Relaxed point defects in CdLi4Ge2Te3Se4 (C2)

Each is one defect in a periodic cell, named by the atoms that it adds and removes. Nearby atoms may have rearranged, and its site needn't be the most stable one. Unless it was free, the lattice is the bulk crystal's, which may come from another functional.

Li in place of one Cd atom (Cd7Ge16Li33Se32Te24, charge -1), relaxed in r2SCAN+rVV10:
112
Lattice="11.8962 0 9.2141 1.1941 12.2398 -9.2361 -1.1941 12.2398 9.2361" pbc="T T T"
Se 1.696 13.926 -7.211
Li 2.626 12.617 -5.303
Se 3.24 7.957 -3.334
Se 3.235 14.061 -3.346
Ge 1.344 9.153 -2.667
Ge 7.921 12.201 -2.66
Ge 1.36 15.27 -2.661
Se 6.02 10.904 -2.1
Li 4.076 6.337 -1.631
Li 4.093 12.456 -1.637
Li 4.088 18.581 -1.62
Te 2.163 4.604 -0.784
Te 2.16 10.727 -0.776
Te 8.729 13.785 -0.782
Te 2.163 16.835 -0.766
Li 0.003 0.221 -0.006
Cd 0.001 6.245 0
Cd 6.573 9.33 -0.008
Cd 0.003 12.389 -0.001
Cd 6.567 15.438 -0.01
Cd 0.005 18.511 -0.002
Te 10.999 10.75 0.729
Te 4.4 7.675 0.753
Te 4.389 13.793 0.754
Te 4.356 19.93 0.766
Li 2.391 3.261 1.62
Li 2.46 9.396 1.612
Li 9.068 12.423 1.601
Li 2.455 15.511 1.62
Li 2.389 21.667 1.594
Se 7.089 4.782 2.075
Se 0.54 7.844 2.081
Se 7.1 10.918 2.077
Se 0.534 13.962 2.094
Se 7.087 17.032 2.075
Se 0.515 20.062 2.103
Ge 5.188 6.078 2.63
Ge 11.688 9.14 2.578
Ge 5.195 12.203 2.629
Ge 11.762 15.228 2.608
Ge 5.183 18.328 2.625
Se 3.305 4.882 3.307
Se 9.835 7.923 3.33
Se 3.311 11.009 3.319
Se 9.843 14.079 3.307
Se 3.304 17.13 3.318
Se 3.288 23.255 3.323
Li 8.016 3.402 3.977
Li 1.454 6.447 3.974
Li 8.012 9.521 3.968
Li 1.462 12.581 3.996
Li 8.01 15.646 3.971
Li 1.462 18.703 3.989
Li 8.01 21.769 3.979
Te 5.947 1.553 4.607
Te 5.946 7.664 4.606
Te -0.588 10.722 4.641
Te 12.479 10.722 4.571
Te 5.946 13.795 4.605
Te 12.476 16.847 4.59
Te -0.587 16.85 4.62
Te 5.944 19.911 4.607
Li 3.881 3.404 5.237
Li 10.441 6.454 5.236
Li 3.883 9.524 5.245
Li 10.434 12.585 5.215
Li 3.886 15.65 5.237
Li 10.434 18.704 5.222
Li 3.885 21.772 5.234
Se 8.596 4.882 5.902
Se 2.064 7.918 5.875
Se 8.589 11.009 5.89
Se 2.055 14.082 5.897
Se 8.593 17.127 5.888
Se 8.612 23.255 5.886
Ge 6.709 6.075 6.579
Ge 0.211 9.135 6.627
Ge 6.703 12.202 6.578
Ge 0.134 15.229 6.598
Ge 6.712 18.323 6.582
Se 4.81 4.783 7.14
Se 11.358 7.845 7.132
Se 4.798 10.924 7.136
Se 11.364 13.964 7.119
Se 4.809 17.031 7.137
Se 11.386 20.061 7.109
Li 9.504 3.261 7.592
Li 9.436 9.396 7.599
Li 2.83 12.43 7.608
Li 9.442 15.513 7.591
Li 9.504 21.66 7.613
Te 7.541 19.922 8.442
Te 7.498 7.671 8.456
Te 0.9 10.748 8.474
Te 7.511 13.789 8.454
Cd 5.328 9.332 9.218
Cd 5.336 15.439 9.222
Te 9.733 4.609 9.992
Te 9.739 10.733 9.983
Te 3.172 13.792 9.991
Te 9.738 16.844 9.973
Li 7.819 6.338 10.843
Li 7.804 12.456 10.847
Li 7.808 18.581 10.832
Se 5.878 10.904 11.314
Ge 10.552 9.155 11.875
Ge 3.977 12.205 11.87
Ge 10.537 15.275 11.867
Se 8.658 7.958 12.543
Se 8.663 14.064 12.551
Li 9.268 12.624 14.511
Se 10.202 13.928 16.42
